Relaxed surfaces of SrCaGe (Pnma)

Miller indices refer to the conventional cell with roughly a = 8.1 Å, b = 5.0 Å, c = 9.2 Å. A slab's termination, or an adsorbate's site, needn't be the most stable one. Unless it was free, the lattice is the bulk crystal's, which may come from another functional.

A (001) slab (8 Ca, 8 Ge and 8 Sr atoms), relaxed in r2SCAN+rVV10:
24
Lattice="4.9333 0 0 0 8.0773 0 0 0 32.2562" pbc="T T F"
Sr 1.233 3.737 7.769
Ge 3.7 1.988 8.602
Ca 3.7 7.101 8.566
Ca 1.233 1.148 10.054
Ge 1.233 6.156 10.148
Sr 3.7 3.962 10.975
Sr 3.7 7.982 12.251
Ge 1.233 2.167 12.966
Ca 1.233 5.254 13.16
Ca 3.7 2.857 14.559
Ge 3.7 5.932 14.776
Sr 1.233 0.179 15.512
Sr 1.233 4.217 16.744
Ge 3.7 1.894 17.48
Ca 3.7 6.896 17.698
Ca 1.233 1.215 19.096
Ge 1.233 6.206 19.29
Sr 3.7 3.943 20.005
Sr 3.7 8.001 21.281
Ge 1.233 2.117 22.108
Ca 1.233 5.186 22.203
Ca 3.7 3.063 23.69
Ge 3.7 6.027 23.654
Sr 1.233 7.776 24.488

A (100) slab (8 Ca, 8 Ge and 8 Sr atoms), relaxed in r2SCAN+rVV10:
24
Lattice="4.9333 0 0 0 9.0663 0 0 0 31.2148" pbc="T T F"
Sr 1.233 2.862 7.983
Ca 1.233 8.176 8.577
Ge 3.7 1.059 9.217
Ge 1.233 5.51 9.837
Ca 3.7 4.022 10.385
Sr 3.7 7.518 11.315
Sr 1.233 1.699 11.749
Ca 1.233 5.271 12.82
Ge 3.7 3.581 13.475
Ge 1.233 8.186 13.708
Ca 3.7 0.686 14.423
Sr 3.7 6.175 15.445
Sr 1.233 2.891 15.769
Ca 1.233 8.38 16.791
Ge 3.7 0.88 17.506
Ge 1.233 5.485 17.74
Ca 3.7 3.795 18.395
Sr 3.7 7.367 19.466
Sr 1.233 1.548 19.899
Ca 1.233 5.044 20.83
Ge 3.7 3.556 21.378
Ge 1.233 8.007 21.998
Ca 3.7 0.89 22.637
Sr 3.7 6.204 23.232

A (101) slab (8 Ca, 8 Ge and 8 Sr atoms), relaxed in r2SCAN+rVV10:
24
Lattice="4.9333 0 0 0 12.1425 0 0 0 25.5491" pbc="T T F"
Sr 3.7 2.405 7.483
Ge 1.233 0.265 8.104
Sr 1.233 9.36 8.092
Ca 3.7 6.207 8.272
Ge 1.233 4.724 8.824
Ca 3.7 11.637 9.465
Ca 1.233 2.088 10.323
Ge 3.7 8.67 10.295
Ca 1.233 7.002 10.873
Sr 3.7 4.465 11.502
Sr 1.233 10.881 11.938
Ge 3.7 1.243 12.037
Ge 1.233 5.526 13.512
Sr 3.7 8.031 13.611
Sr 1.233 2.305 14.047
Ca 3.7 11.91 14.676
Ca 3.7 4.681 15.226
Ge 1.233 10.242 15.254
Ca 1.233 7.275 16.084
Ge 3.7 2.046 16.725
Ca 1.233 0.562 17.277
Ge 3.7 6.504 17.445
Sr 3.7 9.552 17.457
Sr 1.233 4.364 18.066

A (102) slab (12 Ca, 12 Ge and 12 Sr atoms), relaxed in r2SCAN+rVV10:
36
Lattice="4.9333 0 0 0 18.5247 0 0 0 27.2777" pbc="T T F"
Ca 1.233 0.107 7.787
Sr 3.7 3.199 8.322
Ca 3.7 11.08 8.531
Sr 3.7 7.288 8.977
Ge 3.7 0.105 9.362
Ge 1.233 9.433 9.545
Ge 1.233 4.617 9.797
Ge 3.7 13.595 10.08
Sr 1.233 15.706 10.111
Ca 1.233 12.197 10.872
Sr 1.233 1.597 11.235
Ca 1.233 7.19 11.596
Ca 3.7 4.449 11.652
Sr 3.7 9.989 12.143
Ca 3.7 17.731 12.415
Sr 3.7 14.043 13.078
Ge 3.7 6.952 13.322
Ge 1.233 16.437 13.603
Ge 3.7 2.088 13.675
Ge 1.233 11.573 13.956
Sr 1.233 4.482 14.2
Ca 1.233 0.793 14.863
Sr 1.233 8.535 15.134
Ca 1.233 14.076 15.625
Ca 3.7 11.334 15.682
Sr 3.7 16.928 16.043
Ca 3.7 6.328 16.405
Sr 3.7 2.819 17.167
Ge 1.233 4.93 17.198
Ge 3.7 13.908 17.481
Ge 3.7 9.092 17.733
Ge 1.233 18.42 17.915
Sr 1.233 11.237 18.3
Ca 1.233 7.444 18.747
Sr 1.233 15.326 18.956
Ca 3.7 18.417 19.491
